Relaxed structures: Fm-3m TbAs(100) on P4/mmm SrNb4O6(001)

1 cell of TbAs(100) on 1 of SrNb4O6(001), with [01-1] along [100]; the film is strained by +1.1% and +1.1% in the plane and −0.1% along its normal. The learned potential PET-MAD placed the film on the substrate, for up to three pairs of terminations. DFT then relaxed up to 6 Å on each side of the interface, with the rest of the substrate held and the rest of the film rigid, and the same atoms of each slab alone.

The interface (4 As, 8 Nb, 12 O, 2 Sr and 4 Tb atoms), relaxed in r2SCAN+rVV10:
30
Lattice="4.162 0 0 0 4.162 0 0 0 40.32" pbc="T T F"
O 2.076 0.003 7.412
O 4.161 2.082 7.415
Nb 2.085 2.088 7.541
Nb 4.161 2.081 9.45
Nb 2.083 4.154 9.45
O 0.001 0.001 9.621
O 2.081 0 11.647
O 0 2.081 11.647
Nb 2.081 2.081 11.647
O 0 0 13.683
Nb 2.081 0 13.775
Nb 0 2.081 13.775
Nb 2.081 2.081 15.721
O 2.081 0 15.899
O 0 2.081 15.899
Sr 4.158 0.003 17.606
O 2.089 2.078 17.837
O 0.011 2.08 19.752
Nb 2.095 2.08 19.758
O 2.097 4.16 19.751
Sr 0.018 0 21.34
O 2.087 2.077 21.748
Tb 2.09 2.077 24.116
As 0.009 4.157 24.245
As 2.091 2.076 27.095
Tb 0.01 4.157 27.129
Tb 2.092 2.076 30.029
As 0.008 4.156 29.999
Tb 0.008 4.159 32.812
As 2.091 2.077 32.95

The strained slab of Fm-3m TbAs(100) alone (4 As and 4 Tb atoms), relaxed in r2SCAN+rVV10:
8
Lattice="4.162 0 0 0 4.162 0 0 0 22.4" pbc="T T F"
As 0.009 4.159 6.82
Tb 2.087 2.077 6.96
Tb 0.01 4.158 9.735
As 2.089 2.076 9.774
As 0.011 4.154 12.63
Tb 2.095 2.073 12.659
Tb 0.011 4.156 15.442
As 2.094 2.074 15.58

The interface (4 As, 8 Nb, 12 O, 2 Sr and 4 Tb atoms), relaxed in r2SCAN+rVV10:
30
Lattice="4.162 0 0 0 4.162 0 0 0 40.32" pbc="T T F"
O 2.052 2.064 7.412
Sr 0.02 0.005 7.763
Nb 2.083 2.08 9.353
O 4.159 2.083 9.353
O 2.088 4.158 9.352
O 2.071 2.074 11.304
Sr 0.006 0.004 11.529
O 2.081 0 13.243
O 0 2.081 13.243
Nb 2.081 2.081 13.421
Nb 2.081 0 15.368
Nb 0 2.081 15.368
O 0 0 15.459
O 0 2.081 17.49
Nb 2.08 2.08 17.512
O 2.082 4.161 17.49
Nb 2.08 0.001 19.638
Nb 4.155 2.08 19.638
O 4.161 4.161 19.553
Nb 2.079 2.079 21.622
O 4.16 2.085 21.719
O 2.082 4.16 21.718
Tb 4.152 4.146 23.959
As 2.072 2.067 24.272
As 4.152 4.148 26.984
Tb 2.071 2.067 27.059
As 2.069 2.066 29.912
Tb 4.153 4.148 29.941
Tb 2.069 2.069 32.724
As 4.152 4.149 32.862
